Relaxed structures from a DFT study of these cases:
- Ti in place of one Al atom in the top plane of the Al-terminated γ-TiAl(110) surface; indices of the four-atom cell
- Ti in place of one Al atom 2.7 Å below the Al-terminated γ-TiAl(110) surface; indices of the four-atom cell
- Ti in place of one Al atom 5.5 Å below the Al-terminated γ-TiAl(110) surface; indices of the four-atom cell

They can include metastable forms, forms that only their symmetry keeps from distorting, and reference structures, such as a clean host or a free molecule. Many lattices were held, and may come from another functional. Learned potentials proposed many of the starting structures, and made any amorphous part.

A slab (29 Al and 25 Ti atoms), relaxed in rev-vdW-DF2 with the first 18 atoms held:
54
Lattice="8.5959 0 0 -2.7507 7.9604 0 0 0 24.7" pbc="T T F"
Al 4.298 0 5.5
Al -0.459 1.327 5.5
Al 3.381 2.654 5.5
Al -1.375 3.98 5.5
Al 2.464 5.307 5.5
Al -2.292 6.634 5.5
Ti 1.92 0.663 6.904
Ti 5.759 1.99 6.904
Ti 1.003 3.317 6.904
Ti 4.842 4.644 6.904
Ti 0.086 5.97 6.904
Ti 3.925 7.297 6.904
Al 4.298 0 8.307
Al -0.459 1.327 8.307
Al 3.381 2.654 8.307
Al -1.375 3.98 8.307
Al 2.464 5.307 8.307
Al -2.292 6.634 8.307
Ti 1.92 0.664 9.729
Ti 5.759 1.99 9.729
Ti 1.003 3.317 9.728
Ti 4.845 4.645 9.729
Ti 0.083 5.969 9.729
Ti 3.926 7.297 9.728
Al 4.297 0 11.114
Al -0.458 1.327 11.117
Al 3.382 2.655 11.114
Al -1.376 3.981 11.119
Al 2.464 5.308 11.125
Al -2.292 6.634 11.119
Ti 1.908 0.661 12.507
Ti 5.771 1.994 12.507
Ti 1.003 3.319 12.502
Ti 4.848 4.649 12.514
Ti 0.08 5.966 12.514
Ti 3.926 7.296 12.503
Al 4.294 0.012 13.908
Al -0.459 1.328 13.929
Al 3.385 2.643 13.908
Al -1.377 3.986 13.935
Al -2.291 6.63 13.936
Al 2.464 5.308 13.969
Ti 1.909 0.656 15.337
Ti 5.769 2.001 15.337
Ti 1.051 3.346 15.338
Ti 3.877 7.271 15.338
Ti 4.781 4.637 15.354
Ti 0.146 5.98 15.354
Al 4.296 0.023 16.653
Al -0.459 1.329 16.652
Al 3.382 2.633 16.653
Al -1.318 4.004 16.677
Al 6.246 6.613 16.677
Ti 2.465 5.309 16.759

A slab (29 Al and 25 Ti atoms), relaxed in rev-vdW-DF2 with the first 18 atoms held:
54
Lattice="8.5959 0 0 -2.7507 7.9604 0 0 0 24.7" pbc="T T F"
Al 4.298 0 5.5
Al -0.459 1.327 5.5
Al 3.381 2.654 5.5
Al -1.375 3.98 5.5
Al 2.464 5.307 5.5
Al -2.292 6.634 5.5
Ti 1.92 0.663 6.904
Ti 5.759 1.99 6.904
Ti 1.003 3.317 6.904
Ti 4.842 4.644 6.904
Ti 0.086 5.97 6.904
Ti 3.925 7.297 6.904
Al 4.298 0 8.307
Al -0.459 1.327 8.307
Al 3.381 2.654 8.307
Al -1.375 3.98 8.307
Al 2.464 5.307 8.307
Al -2.292 6.634 8.307
Ti 1.92 0.66 9.718
Ti 5.772 1.993 9.729
Ti 0.99 3.315 9.729
Ti 4.842 4.648 9.718
Ti 0.083 5.971 9.735
Ti 3.928 7.297 9.735
Al -0.457 1.333 11.126
Al 3.381 2.654 11.117
Al 7.219 3.977 11.126
Al 2.463 5.314 11.123
Al -2.293 6.635 11.121
Al 1.547 7.956 11.123
Ti 1.95 0.674 12.512
Ti 5.705 1.974 12.524
Ti 1.056 3.337 12.525
Ti 4.811 4.637 12.512
Ti 0.07 5.959 12.517
Ti 3.939 7.313 12.517
Al -0.443 1.338 13.936
Ti 3.38 2.656 13.936
Al 7.203 3.975 13.936
Al 2.466 5.318 13.947
Al -2.293 6.637 13.936
Al 1.544 7.955 13.946
Ti 1.934 0.662 15.356
Ti 5.75 1.975 15.359
Ti 1.011 3.337 15.359
Ti 4.827 4.651 15.356
Ti 0.064 5.961 15.385
Ti 3.945 7.312 15.384
Al 4.287 0.02 16.683
Al -0.442 1.339 16.68
Al 3.381 2.657 16.713
Al 7.203 3.972 16.681
Al 2.473 5.292 16.683
Al -2.294 6.637 16.683

A slab (29 Al and 25 Ti atoms), relaxed in rev-vdW-DF2 with the first 18 atoms held:
54
Lattice="8.5959 0 0 -2.7507 7.9604 0 0 0 24.7" pbc="T T F"
Al 4.298 0 5.5
Al -0.459 1.327 5.5
Al 3.381 2.654 5.5
Al -1.375 3.98 5.5
Al 2.464 5.307 5.5
Al -2.292 6.634 5.5
Ti 1.92 0.663 6.904
Ti 5.759 1.99 6.904
Ti 1.003 3.317 6.904
Ti 4.842 4.644 6.904
Ti 0.086 5.97 6.904
Ti 3.925 7.297 6.904
Al 4.298 0 8.307
Al -0.459 1.327 8.307
Al 3.381 2.654 8.307
Al -1.375 3.98 8.307
Al 2.464 5.307 8.307
Al -2.292 6.634 8.307
Ti 1.953 0.674 9.736
Ti 5.706 1.972 9.741
Ti 1.056 3.336 9.741
Ti 4.809 4.634 9.736
Ti 0.075 5.961 9.733
Ti 3.936 7.307 9.733
Al -0.448 1.344 11.13
Ti 3.38 2.656 11.136
Al 7.208 3.968 11.129
Al 2.465 5.324 11.132
Al -2.293 6.636 11.131
Al 1.546 7.948 11.132
Ti 1.951 0.676 12.533
Ti 5.705 1.975 12.522
Ti 1.055 3.34 12.522
Ti 4.809 4.639 12.533
Ti 0.072 5.963 12.529
Ti 3.938 7.312 12.529
Al -0.457 1.336 13.944
Al 7.216 3.982 13.944
Al 4.296 0 13.955
Al 3.379 2.659 13.958
Al 2.462 5.318 13.956
Al -2.294 6.639 13.953
Ti 1.914 0.664 15.394
Ti 5.776 2.001 15.378
Ti 0.981 3.319 15.379
Ti 4.843 4.656 15.393
Ti 0.08 5.979 15.373
Ti 3.927 7.301 15.373
Al 4.3 0.007 16.692
Al 8.134 1.328 16.693
Al 3.378 2.66 16.679
Al -1.379 3.991 16.694
Al 2.456 5.313 16.693
Al -2.295 6.64 16.695
